Relaxed structures from a DFT study of interstitial Ga in InGaZnO4 (P2/m)

They can include metastable forms and reference structures, such as a clean host or a free molecule. Learned potentials proposed many of the starting structures, and made any amorphous part.

A periodic cell (Ga25In24O96Zn24, charge +3), relaxed in HSE06:
169
Lattice="-9.4983 3.2922 -8.6329 -2.0037 -9.8765 8.6329 -7.7547 6.5843 8.6329" pbc="T T T"
O -11.438 4.898 -5.485
O -8.622 3.274 -5.364
In -7.644 1.667 -4.31
In -10.499 3.29 -4.345
In -10.505 -0.007 -4.189
O -6.692 0.023 -3.309
O -12.369 3.293 -3.3
O -9.567 -1.658 -3.155
O -9.569 1.691 -3.157
Ga -9.554 4.959 -1.432
Zn -12.448 -0.008 -1.27
Zn -6.735 0.011 -1.327
Zn -12.426 3.299 -1.335
Zn -6.692 3.291 -1.326
Zn -12.451 6.59 -1.344
Ga -9.554 -1.646 -1.204
Ga -9.558 1.669 -1.229
Ga -3.814 1.668 -1.242
Ga -15.295 8.259 -1.233
O -10.473 -3.292 -1.021
O -10.454 0.026 -1.028
O -4.766 0.048 -0.991
O -7.706 -1.648 -0.926
O -13.447 1.676 -0.902
O -7.733 1.658 -0.901
O -10.43 3.366 -0.95
O -13.449 4.926 -0.909
O -9.555 -4.972 0.908
O -9.541 -1.641 0.925
O -3.738 -1.63 0.9
O -3.781 1.654 0.906
O -15.314 4.951 0.898
O -15.303 8.224 0.879
O -12.555 -3.327 1.018
O -1.083 -0.086 0.963
O -12.541 -0.012 1.022
O -9.545 1.663 1.01
O -6.75 3.278 0.991
O -12.574 6.604 0.997
O -6.797 -3.296 1.05
O -6.793 -0.002 1.067
O -12.524 3.305 1.138
Ga -7.705 -4.943 1.218
Ga -13.459 -1.664 1.218
Ga -13.442 1.638 1.22
Ga -7.682 1.652 1.226
Ga -13.463 4.956 1.211
Zn -10.596 -6.601 1.282
Zn -10.566 -3.302 1.277
Zn -4.828 -3.306 1.34
Ga -7.699 -1.65 1.253
Zn -10.57 -0.009 1.308
Zn -4.824 0.042 1.348
Zn -10.552 3.313 1.261
Ga -1.953 -1.659 1.409
O -9.487 5.002 1.354
Zn -16.26 6.591 1.409
O -7.696 -4.945 3.166
O -7.698 -1.651 3.198
O -13.447 -1.643 3.168
O -13.437 1.613 3.187
O -7.653 1.672 3.196
O -7.46 4.898 3.152
O -13.508 4.994 3.158
O -10.735 6.768 3.21
O -13.495 8.26 3.179
O -10.596 -3.291 3.267
O -4.835 -3.278 3.311
O -1.952 -1.692 3.256
O -10.634 -0.012 3.318
O -4.825 -0.016 3.323
O -16.37 3.302 3.318
O -4.816 3.273 3.329
O -16.409 6.599 3.343
O -10.544 3.371 3.427
In -9.472 5.184 3.556
In -9.612 -4.945 4.23
In -12.506 -3.287 4.221
In -9.545 1.55 4.196
In -12.634 3.318 4.153
In -6.769 -6.572 4.326
In -6.754 -3.299 4.31
In -15.358 -1.653 4.318
In -9.624 -1.684 4.317
In -12.505 -0.013 4.326
In -6.723 -0.022 4.321
In -15.4 1.639 4.327
In -3.848 1.637 4.315
In -12.554 6.623 4.322
In -3.891 -4.924 4.356
In -3.892 -1.654 4.382
In -6.696 3.273 4.369
In -15.42 4.95 4.35
O -8.685 -6.562 5.323
O -2.9 -6.584 5.328
O -14.359 -3.306 5.315
O -8.663 -3.331 5.316
O -14.379 0.007 5.317
O -8.637 -0.037 5.297
O -14.432 3.282 5.302
O -5.83 -8.226 5.446
O -11.552 -4.93 5.354
O -5.815 -4.928 5.44
O -2.919 -3.294 5.374
O -11.559 -1.662 5.428
O -5.8 -1.655 5.46
O -17.325 1.646 5.453
O -5.774 1.627 5.468
O -11.424 1.864 5.489
O -8.575 3.108 5.501
O -11.815 4.941 5.514
Zn -10.384 3.712 5.658
Zn -8.747 6.516 7.162
Zn -2.952 -6.608 7.322
Zn -8.684 -3.287 7.298
Zn -14.44 0.011 7.309
Zn -8.676 -0.026 7.279
Zn -14.473 3.284 7.291
Ga -5.812 -4.933 7.389
Ga -5.801 -1.655 7.409
Ga -11.535 -1.632 7.369
Ga -17.333 1.642 7.403
Ga -5.79 1.605 7.401
O -9.762 4.739 7.395
O -18.284 -0.009 7.541
O -12.443 0.021 7.508
Ga -11.558 1.653 7.463
Ga -8.606 3.217 7.503
Ga -11.699 4.982 7.544
O -3.961 -8.301 7.647
O -6.722 -6.571 7.57
O -12.435 -3.323 7.64
O -6.714 -3.291 7.591
O -6.72 -0.013 7.596
O -6.756 3.282 7.589
O -3.97 -4.957 7.707
O -15.461 -1.638 7.682
O -9.699 -1.64 7.677
O -15.484 1.642 7.696
O -9.652 1.683 7.69
O -12.503 3.284 7.672
O -9.79 -4.932 7.756
O -11.533 -1.589 9.507
O -11.51 1.641 9.538
O -5.802 -4.936 9.563
O -8.768 -3.267 9.64
O -5.787 -1.639 9.57
O -14.527 0.002 9.646
O -8.79 3.319 9.557
O -8.795 0.014 9.676
Ga -3.95 -8.27 9.834
Ga -9.611 -4.938 9.78
Zn -12.615 -3.198 9.804
Ga -15.461 -1.624 9.873
Ga -9.697 -1.638 9.874
Zn -6.791 -6.581 9.977
Zn -6.797 -3.287 9.971
Zn -12.569 0.01 9.994
Zn -6.812 -0.004 9.968
Ga -9.696 1.624 9.962
O -9.72 -1.659 11.816
O -9.696 1.685 11.85
O -6.838 -3.293 11.961
O -12.614 0.038 11.958
In -8.718 -3.286 12.981
In -11.658 -1.606 12.967
In -8.766 -0.008 12.954
O -10.723 -3.397 13.785
O -7.791 -4.955 14.103

A periodic cell (Ga25In24O96Zn24, charge +3), relaxed in HSE06:
169
Lattice="-9.4983 3.2922 -8.6329 -2.0037 -9.8765 8.6329 -7.7547 6.5843 8.6329" pbc="T T T"
O -11.451 4.907 -5.458
O -8.614 3.27 -5.34
In -7.631 1.649 -4.301
In -10.502 3.285 -4.327
In -10.495 -0.014 -4.184
O -6.659 -0.002 -3.307
O -12.384 3.292 -3.301
O -9.54 -1.67 -3.152
O -9.553 1.677 -3.166
Zn -6.678 3.267 -1.357
Ga -9.558 4.943 -1.413
Zn -12.467 6.579 -1.361
Zn -12.447 0 -1.275
Zn -6.713 0.002 -1.323
Zn -12.467 3.292 -1.329
Ga -9.548 -1.646 -1.2
Ga -9.537 1.637 -1.234
Ga -3.82 1.65 -1.235
Ga -15.305 8.229 -1.218
O -10.46 0.005 -1.065
O -10.465 -3.297 -1.018
O -4.738 0.007 -0.997
O -10.442 3.334 -0.997
O -7.7 -1.642 -0.902
O -7.703 1.648 -0.931
O -13.468 1.652 -0.924
O -13.475 4.942 -0.932
O -9.54 -4.954 0.934
O -3.752 -1.652 0.919
O -9.543 -1.641 0.927
O -9.53 1.615 0.914
O -3.799 1.641 0.931
O -15.307 4.943 0.929
O -15.312 8.201 0.896
O -12.539 0.001 1.038
O -1.065 -0.044 0.994
O -12.569 3.292 1.035
O -6.757 3.269 1.003
O -12.581 6.585 1.021
O -12.55 -3.303 1.051
O -6.786 -3.291 1.059
O -6.795 0.011 1.093
Zn -10.623 3.196 1.144
O -9.502 4.949 1.127
Ga -7.691 -4.942 1.235
Ga -13.46 -1.648 1.23
Zn -10.548 -6.593 1.33
Zn -10.562 -3.295 1.298
Ga -7.7 -1.646 1.256
Ga -13.464 1.635 1.258
Ga -7.695 1.649 1.26
Ga -13.466 4.937 1.253
Zn -4.822 -3.324 1.36
Ga -1.947 -1.658 1.388
Zn -10.568 -0.017 1.352
Zn -4.825 0.021 1.361
Zn -16.284 6.571 1.414
O -7.541 4.923 3.129
O -7.686 -4.945 3.177
O -1.943 -1.688 3.243
O -13.46 -1.636 3.176
O -7.703 -1.644 3.199
O -13.446 1.652 3.201
O -7.732 1.71 3.229
O -13.43 4.939 3.203
In -9.578 4.989 3.203
O -10.672 6.699 3.205
O -13.474 8.231 3.187
O -10.599 -3.288 3.282
O -4.836 -3.289 3.326
O -10.608 0.01 3.331
O -4.846 -0.01 3.335
O -10.619 3.235 3.253
O -16.364 3.29 3.326
O -4.853 3.281 3.34
O -16.391 6.58 3.353
In -9.611 -4.938 4.243
In -12.508 -3.281 4.237
In -6.755 -6.583 4.314
In -6.754 -3.295 4.315
In -15.372 -1.651 4.319
In -9.629 -1.652 4.307
In -12.509 -0.001 4.319
In -6.759 -0.004 4.312
In -15.375 1.641 4.322
In -3.874 1.639 4.33
In -12.514 3.291 4.33
In -15.386 4.927 4.343
In -12.527 6.594 4.326
In -3.889 -4.936 4.364
In -3.898 -1.654 4.383
In -9.636 1.639 4.358
In -6.739 3.282 4.37
O -8.665 -6.57 5.304
O -2.897 -6.597 5.337
O -14.377 -3.302 5.308
O -8.665 -3.309 5.302
O -14.401 -0.006 5.325
O -8.649 0 5.322
O -14.404 3.289 5.333
O -5.805 -8.258 5.443
O -11.554 -4.932 5.366
O -5.812 -4.942 5.444
O -2.917 -3.297 5.364
O -11.563 -1.665 5.429
O -5.821 -1.646 5.455
O -17.31 1.636 5.464
O -5.819 1.639 5.469
O -11.547 1.677 5.451
O -8.669 3.293 5.496
O -11.612 4.943 5.526
Zn -9.693 4.953 5.682
Zn -2.942 -6.567 7.326
Zn -8.678 -3.276 7.269
Zn -14.444 -0.005 7.31
Zn -8.676 -0.044 7.301
Zn -14.475 3.287 7.316
Ga -5.812 -4.943 7.391
Ga -5.809 -1.665 7.401
Ga -11.538 -1.632 7.35
Ga -11.564 1.641 7.397
Ga -5.809 1.604 7.405
Ga -17.293 1.658 7.408
Ga -8.669 3.194 7.491
Zn -8.629 6.688 7.456
O -6.719 -6.588 7.57
O -12.447 -3.32 7.621
O -6.719 -3.303 7.586
O -18.205 0.003 7.598
O -12.455 0.002 7.57
O -6.724 -0.019 7.62
O -9.677 1.663 7.63
O -12.499 3.26 7.641
O -6.803 3.264 7.594
O -9.693 4.828 7.617
Ga -11.679 4.922 7.552
O -3.979 -8.221 7.708
O -9.76 -4.94 7.705
O -3.972 -4.943 7.719
O -15.471 -1.655 7.695
O -9.709 -1.652 7.687
O -15.459 1.638 7.719
O -11.528 -1.605 9.534
O -11.504 1.644 9.542
O -5.808 -4.946 9.566
O -8.766 -3.271 9.638
O -5.8 -1.654 9.576
O -8.805 3.279 9.573
Ga -9.586 -4.942 9.69
Zn -12.64 -3.174 9.739
O -14.537 -0.012 9.667
O -8.807 0.007 9.684
Ga -3.97 -8.227 9.885
Ga -15.468 -1.639 9.882
Ga -9.7 -1.649 9.886
Zn -6.796 -6.589 9.989
Zn -6.797 -3.297 9.982
Zn -12.566 0.013 9.971
Zn -6.815 -0.015 9.972
Ga -9.71 1.612 10
O -9.72 -1.685 11.842
O -9.691 1.663 11.878
O -6.861 -3.3 11.969
O -12.601 0.013 11.954
In -8.739 -3.294 12.993
In -11.642 -1.629 12.967
In -8.75 -0.015 12.985
O -10.691 -3.326 13.973
O -7.835 -4.959 14.112

A periodic cell (Ga25In24O96Zn24, charge +1), relaxed in HSE06:
169
Lattice="-9.4983 3.2922 -8.6329 -2.0037 -9.8765 8.6329 -7.7547 6.5843 8.6329" pbc="T T T"
O -11.447 4.925 -5.423
O -8.603 3.304 -5.31
In -10.503 0.011 -4.327
In -7.624 1.659 -4.327
In -10.499 3.293 -4.311
O -6.664 0.01 -3.319
O -12.409 3.275 -3.315
O -9.546 -1.637 -3.221
O -9.553 1.656 -3.207
Ga -9.603 -1.639 -1.293
Zn -12.434 0 -1.316
Zn -6.688 0.041 -1.344
Ga -3.796 1.629 -1.258
Ga -9.561 1.655 -1.266
Zn -12.433 3.298 -1.335
Zn -6.691 3.287 -1.316
Zn -12.446 6.565 -1.316
Ga -15.313 8.225 -1.264
Ga -9.576 4.929 -1.237
O -10.489 -3.289 -1.128
O -10.47 0.023 -1.098
O -4.709 0.005 -1.094
O -7.73 1.669 -0.955
O -10.476 3.291 -1.033
O -7.726 -1.652 -0.945
O -13.467 4.918 -0.924
O -13.394 1.653 -0.832
O -9.634 -4.943 0.809
O -9.636 -1.641 0.818
O -3.752 -1.577 0.857
O -6.767 0.054 0.938
O -9.544 1.634 0.931
O -15.293 8.254 0.919
Ga -7.793 -5.059 1.047
Ga -7.793 -1.524 1.048
O -1.028 0.002 1.028
O -3.778 1.625 0.963
O -9.563 4.94 0.956
O -15.282 4.962 0.964
O -12.545 6.578 1.029
O -12.538 -3.313 1.105
O -6.848 -3.292 1.088
Zn -4.643 -3.293 1.099
O -12.527 -0.003 1.103
O -12.54 3.304 1.099
O -6.793 3.294 1.075
Ga -1.928 -1.634 1.245
Zn -10.575 -6.589 1.348
Zn -10.574 -3.294 1.331
Ga -13.414 -1.653 1.285
Zn -4.814 0.006 1.327
Ga -13.418 1.644 1.276
Ga -7.707 1.664 1.25
Zn -10.562 3.284 1.327
Ga -13.449 4.941 1.261
Zn -16.314 6.603 1.311
Zn -10.566 0.01 1.36
O -7.858 -5.143 2.982
O -7.856 -1.441 2.987
O -4.579 -3.29 3.08
In -6.738 -3.291 3.176
O -13.461 -1.656 3.214
O -1.936 -1.633 3.185
O -13.466 1.641 3.203
O -7.695 1.639 3.191
O -13.447 4.953 3.203
O -7.7 4.955 3.19
O -13.449 8.226 3.188
O -10.556 -3.293 3.326
O -10.609 0 3.341
O -4.886 -0.045 3.319
O -16.346 3.283 3.305
O -10.594 3.285 3.314
O -4.84 3.28 3.315
O -16.359 6.603 3.298
O -10.619 6.591 3.322
In -6.765 -6.565 4.309
In -9.622 -4.935 4.343
In -3.871 -4.924 4.295
In -12.498 -3.304 4.319
In -3.869 -1.66 4.303
In -9.622 -1.649 4.342
In -12.507 -0.004 4.331
In -6.762 -0.018 4.322
In -15.38 1.646 4.321
In -9.62 1.641 4.321
In -3.882 1.629 4.323
In -12.498 3.296 4.287
In -6.752 3.284 4.295
In -9.631 4.94 4.314
In -15.381 4.954 4.28
In -12.509 6.593 4.334
In -15.38 -1.666 4.357
O -8.63 -6.558 5.331
O -2.915 -6.578 5.288
O -14.397 -3.316 5.329
O -2.927 -3.294 5.329
O -14.41 0.002 5.324
O -8.63 -0.028 5.338
O -14.401 3.304 5.296
O -8.643 3.29 5.301
O -5.811 -8.204 5.434
O -11.556 -1.661 5.44
O -5.81 1.635 5.441
O -17.304 1.65 5.421
O -11.56 1.656 5.438
O -11.561 4.927 5.434
O -11.552 -4.94 5.453
O -8.727 -3.292 5.517
O -5.742 -5.008 5.625
Ga -6.748 -3.295 5.564
O -5.743 -1.58 5.625
Zn -14.443 3.298 7.233
Zn -2.945 -6.599 7.272
Zn -14.447 -0.042 7.299
Zn -8.688 0.013 7.325
Ga -17.357 1.645 7.349
Zn -8.685 3.298 7.285
Zn -8.7 6.591 7.303
Ga -11.582 -1.648 7.381
Ga -11.533 1.617 7.364
Ga -5.801 1.671 7.382
Ga -11.531 4.961 7.361
Zn -8.847 -3.289 7.505
O -6.681 -3.294 7.469
O -18.227 -0.018 7.516
Ga -5.732 -5.049 7.567
O -12.468 -3.296 7.598
Ga -5.734 -1.538 7.566
O -12.473 -0.01 7.552
O -12.47 3.29 7.617
O -6.717 3.295 7.599
O -3.967 -8.219 7.705
O -6.732 -6.636 7.679
O -15.484 -1.676 7.658
O -6.725 0.052 7.677
O -15.478 1.659 7.684
O -9.692 1.658 7.665
O -9.693 4.936 7.664
O -9.751 -4.99 7.759
O -3.891 -4.953 7.798
O -9.757 -1.588 7.757
O -11.505 1.574 9.491
O -5.795 -4.916 9.562
O -8.786 -3.287 9.639
O -11.569 -1.653 9.596
O -5.8 -1.675 9.562
O -14.532 -0.058 9.566
O -8.788 0.006 9.692
O -8.8 3.299 9.669
Ga -3.948 -8.242 9.897
Ga -9.728 -4.954 9.898
Ga -15.463 -1.672 9.883
Ga -9.728 -1.619 9.894
Zn -12.578 -0.01 9.946
Ga -9.682 1.647 9.882
Zn -6.819 -6.62 9.972
Zn -12.58 -3.297 9.971
Zn -6.816 0.034 9.965
Zn -6.829 -3.297 10.055
O -9.705 -1.653 11.821
O -9.686 1.647 11.82
O -12.646 0.05 11.937
O -6.863 -3.307 11.981
In -11.648 -1.635 12.93
In -8.756 0.002 12.933
In -8.771 -3.297 12.981
O -10.677 -3.277 13.944
O -7.819 -4.96 14.057

A periodic cell (Ga25In24O96Zn24, charge +3), relaxed in DD-r2SCAN (24.7% exact exchange):
169
Lattice="-9.4467 3.2725 -8.5453 -1.9887 -9.8174 8.5453 -7.7065 6.545 8.5453" pbc="T T T"
O -11.386 4.879 -5.409
O -8.567 3.252 -5.293
In -7.59 1.642 -4.258
In -10.443 3.268 -4.285
In -10.437 -0.011 -4.142
O -6.624 0.001 -3.272
O -12.312 3.274 -3.266
O -9.487 -1.66 -3.12
O -9.5 1.67 -3.133
Ga -9.502 4.917 -1.39
Zn -12.373 0.003 -1.257
Zn -6.674 0.005 -1.302
Zn -12.389 3.276 -1.309
Zn -6.638 3.25 -1.338
Zn -12.392 6.543 -1.341
Ga -9.495 -1.635 -1.187
Ga -9.486 1.632 -1.217
Ga -3.799 1.642 -1.221
Ga -15.218 8.181 -1.207
O -10.399 0.007 -1.051
O -10.404 -3.277 -1.01
O -4.711 0.01 -0.989
O -10.381 3.318 -0.988
O -7.657 -1.631 -0.898
O -13.391 1.646 -0.918
O -7.662 1.641 -0.924
O -13.397 4.914 -0.927
O -9.484 -4.925 0.92
O -9.486 -1.63 0.915
O -3.731 -1.641 0.91
O -9.474 1.612 0.906
O -3.772 1.632 0.915
O -15.218 4.918 0.915
O -15.224 8.155 0.882
O -12.478 -3.283 1.03
O -6.746 -3.271 1.04
O -12.466 0.003 1.02
O -1.059 -0.043 0.978
O -12.494 3.277 1.021
O -6.715 3.251 0.984
O -12.51 6.548 1.003
O -6.755 0.012 1.072
Zn -10.559 3.185 1.136
O -9.442 4.927 1.106
Ga -7.645 -4.911 1.213
Ga -13.379 -1.636 1.208
Ga -7.652 -1.635 1.233
Ga -13.382 1.629 1.233
Ga -7.647 1.641 1.236
Ga -13.387 4.911 1.229
Zn -10.491 -6.552 1.305
Zn -10.502 -3.275 1.273
Zn -4.796 -3.303 1.336
Zn -10.507 -0.013 1.323
Zn -4.797 0.022 1.337
Ga -1.935 -1.648 1.361
Zn -16.192 6.536 1.39
O -7.64 -4.913 3.138
O -13.379 -1.624 3.137
O -7.486 4.894 3.085
O -13.398 8.185 3.148
O -10.536 -3.265 3.24
O -1.93 -1.678 3.205
O -7.656 -1.631 3.159
O -13.364 1.645 3.16
O -7.683 1.701 3.187
O -10.551 3.231 3.22
O -13.354 4.913 3.163
In -9.511 4.977 3.174
O -10.616 6.666 3.164
O -4.806 -3.267 3.286
O -10.544 0.014 3.288
O -4.815 -0.008 3.295
O -16.268 3.273 3.283
O -4.82 3.262 3.296
O -16.296 6.543 3.314
In -9.555 -4.906 4.197
In -12.433 -3.26 4.192
In -6.715 -6.541 4.265
In -3.865 -4.905 4.319
In -6.713 -3.273 4.268
In -15.28 -1.639 4.27
In -9.571 -1.638 4.258
In -3.872 -1.642 4.336
In -12.433 0.002 4.27
In -6.718 -0.002 4.264
In -15.283 1.634 4.272
In -9.577 1.632 4.306
In -3.848 1.631 4.283
In -12.44 3.274 4.279
In -6.694 3.264 4.318
In -15.296 4.901 4.295
In -12.456 6.558 4.278
O -8.613 -3.286 5.248
O -2.878 -6.558 5.283
O -8.612 -6.528 5.251
O -11.484 -4.899 5.312
O -14.291 -3.279 5.254
O -2.899 -3.275 5.312
O -14.314 -0.003 5.269
O -8.597 0.004 5.267
O -14.318 3.271 5.277
O -5.772 -8.206 5.386
O -5.778 -4.911 5.388
O -11.494 -1.651 5.372
O -5.786 -1.633 5.399
O -17.209 1.627 5.405
O -5.782 1.632 5.412
O -11.477 1.671 5.394
O -8.614 3.278 5.434
O -11.547 4.917 5.469
Zn -9.646 4.913 5.625
Zn -8.622 -3.254 7.2
Zn -14.355 -0.003 7.238
Zn -8.623 -0.04 7.231
Zn -14.386 3.268 7.245
Zn -2.921 -6.528 7.257
Ga -5.776 -4.911 7.319
Ga -5.774 -1.65 7.328
Ga -11.471 -1.621 7.278
Ga -17.193 1.648 7.333
Ga -11.494 1.633 7.323
Ga -5.773 1.599 7.332
Ga -8.613 3.177 7.413
Zn -8.579 6.643 7.37
O -6.676 -6.546 7.495
O -12.372 -3.296 7.541
O -6.676 -3.279 7.51
O -18.101 0.002 7.511
O -12.38 0.004 7.494
O -6.682 -0.014 7.541
O -9.618 1.658 7.545
O -6.761 3.248 7.512
O -9.636 4.799 7.545
Ga -11.614 4.895 7.475
O -3.953 -8.176 7.617
O -9.697 -4.908 7.621
O -3.946 -4.912 7.634
O -15.381 -1.642 7.612
O -9.651 -1.639 7.605
O -15.369 1.629 7.634
O -12.423 3.243 7.56
O -11.456 -1.594 9.436
O -11.431 1.637 9.44
O -5.767 -4.914 9.465
O -8.711 -3.248 9.532
O -5.76 -1.64 9.476
O -8.749 3.26 9.473
Ga -9.52 -4.91 9.588
Zn -12.566 -3.151 9.636
O -14.449 -0.01 9.561
O -8.753 0.011 9.577
Ga -3.939 -8.178 9.775
Ga -15.375 -1.626 9.77
Ga -9.637 -1.636 9.773
Zn -6.752 -6.549 9.873
Zn -6.754 -3.274 9.865
Zn -12.491 0.017 9.857
Zn -6.774 -0.011 9.858
Ga -9.648 1.605 9.889
O -9.66 -1.674 11.714
O -6.814 -3.277 11.837
O -12.523 0.018 11.824
O -9.63 1.656 11.753
In -11.572 -1.616 12.83
In -8.695 -0.013 12.848
In -8.68 -3.273 12.854
O -10.632 -3.324 13.81
O -7.782 -4.927 13.964

A periodic cell (Ga25In24O96Zn24, charge +1), relaxed in DD-r2SCAN (24.7% exact exchange):
169
Lattice="-9.4467 3.2725 -8.5453 -1.9887 -9.8174 8.5453 -7.7065 6.545 8.5453" pbc="T T T"
O -11.382 4.895 -5.368
O -8.555 3.286 -5.257
In -10.444 0.012 -4.28
In -7.58 1.65 -4.28
In -10.439 3.273 -4.262
O -6.626 0.01 -3.28
O -12.336 3.256 -3.272
O -9.492 -1.626 -3.184
O -9.497 1.646 -3.166
Ga -9.548 -1.629 -1.273
Zn -12.359 -0.001 -1.288
Zn -6.647 0.041 -1.322
Zn -12.359 3.277 -1.306
Zn -6.65 3.268 -1.289
Zn -12.371 6.524 -1.29
Ga -9.506 1.645 -1.241
Ga -3.776 1.62 -1.234
Ga -9.52 4.9 -1.214
Ga -15.226 8.176 -1.239
O -10.428 -3.268 -1.11
O -10.408 0.023 -1.076
O -4.682 0.005 -1.077
O -10.413 3.271 -1.013
O -7.683 -1.64 -0.937
O -7.685 1.659 -0.94
O -13.389 4.888 -0.909
O -13.318 1.642 -0.82
O -9.575 -4.912 0.806
O -9.576 -1.633 0.815
O -3.73 -1.567 0.852
O -6.725 0.053 0.93
O -9.484 1.623 0.927
O -15.201 8.206 0.914
Ga -7.745 -5.03 1.037
Ga -7.745 -1.513 1.038
O -1.022 0.003 1.016
O -3.754 1.616 0.956
O -15.192 4.933 0.959
O -9.504 4.91 0.952
O -12.471 6.539 1.018
O -12.465 -3.292 1.092
O -6.806 -3.272 1.071
Zn -4.619 -3.273 1.087
O -12.453 -0.004 1.093
O -12.466 3.283 1.087
O -6.751 3.275 1.067
Ga -1.916 -1.624 1.23
Ga -7.658 1.653 1.236
Ga -13.368 4.911 1.245
Zn -10.514 -6.549 1.328
Zn -10.514 -3.274 1.313
Ga -13.334 -1.643 1.273
Zn -10.504 0.009 1.341
Zn -4.787 0.006 1.31
Ga -13.337 1.634 1.264
Zn -10.5 3.264 1.309
Zn -16.221 6.565 1.293
O -7.812 -5.117 2.952
O -4.539 -3.269 3.048
O -7.81 -1.426 2.957
In -6.691 -3.271 3.145
O -13.381 -1.647 3.185
O -1.923 -1.621 3.154
O -13.385 1.63 3.173
O -7.646 1.629 3.161
O -13.366 4.924 3.17
O -7.652 4.925 3.162
O -13.367 8.179 3.155
O -10.493 -3.274 3.292
O -10.545 -0.001 3.307
O -4.855 -0.045 3.286
O -16.25 3.263 3.273
O -10.529 3.264 3.28
O -4.809 3.26 3.285
O -16.263 6.566 3.264
O -10.554 6.552 3.288
In -12.422 3.276 4.246
In -15.289 4.924 4.238
In -6.723 -6.524 4.271
In -9.563 -4.905 4.303
In -3.846 -4.894 4.259
In -12.422 -3.285 4.279
In -15.288 -1.657 4.32
In -9.563 -1.64 4.303
In -3.844 -1.65 4.267
In -12.43 -0.004 4.292
In -6.72 -0.019 4.284
In -15.289 1.636 4.283
In -9.56 1.63 4.281
In -3.857 1.618 4.284
In -6.71 3.264 4.258
In -9.573 4.911 4.274
In -12.433 6.554 4.292
O -2.896 -6.539 5.243
O -14.314 3.286 5.249
O -8.577 -6.52 5.285
O -14.31 -3.298 5.284
O -2.906 -3.274 5.285
O -14.322 0.002 5.278
O -8.577 -0.028 5.293
O -8.591 3.27 5.256
O -5.775 -8.155 5.386
O -11.482 -4.911 5.405
O -11.485 -1.652 5.393
O -17.202 1.642 5.372
O -11.489 1.646 5.388
O -5.774 1.625 5.395
O -11.491 4.898 5.383
O -8.68 -3.273 5.47
Ga -6.709 -3.276 5.507
O -5.703 -4.985 5.575
O -5.703 -1.563 5.576
Zn -2.924 -6.558 7.212
Zn -14.358 -0.041 7.236
Zn -14.355 3.279 7.174
Zn -8.63 3.279 7.225
Zn -8.645 6.552 7.241
Ga -11.511 -1.639 7.318
Zn -8.633 0.012 7.264
Ga -17.255 1.637 7.282
Ga -11.463 1.608 7.297
Ga -5.766 1.66 7.32
Ga -11.463 4.931 7.294
Zn -8.786 -3.269 7.439
O -6.639 -3.275 7.4
O -18.118 -0.017 7.449
Ga -5.697 -5.018 7.497
O -12.39 -3.277 7.529
Ga -5.699 -1.53 7.496
O -12.395 -0.01 7.482
O -12.393 3.271 7.54
O -6.675 3.275 7.532
O -3.942 -8.169 7.632
O -6.689 -6.594 7.608
O -15.391 -1.667 7.585
O -6.682 0.05 7.607
O -15.387 1.648 7.605
O -9.634 1.648 7.593
O -9.635 4.907 7.59
O -9.69 -4.959 7.684
O -3.867 -4.922 7.722
O -9.695 -1.58 7.682
O -11.435 1.566 9.399
O -5.756 -4.887 9.474
O -8.73 -3.267 9.549
O -5.76 -1.666 9.474
O -11.496 -1.643 9.502
O -14.443 -0.056 9.469
O -8.733 0.006 9.596
O -8.746 3.28 9.572
Ga -3.919 -8.192 9.793
Ga -9.664 -4.924 9.798
Ga -15.366 -1.662 9.779
Ga -9.665 -1.61 9.794
Zn -12.501 -0.01 9.841
Ga -9.621 1.638 9.779
Zn -6.776 -6.579 9.871
Zn -12.503 -3.277 9.865
Zn -6.773 0.034 9.861
Zn -6.786 -3.277 9.95
O -9.644 -1.643 11.704
O -9.625 1.637 11.701
O -12.567 0.051 11.815
O -6.818 -3.288 11.864
In -11.575 -1.624 12.803
In -8.7 0.003 12.806
In -8.714 -3.277 12.856
O -10.611 -3.257 13.811
O -7.768 -4.931 13.925
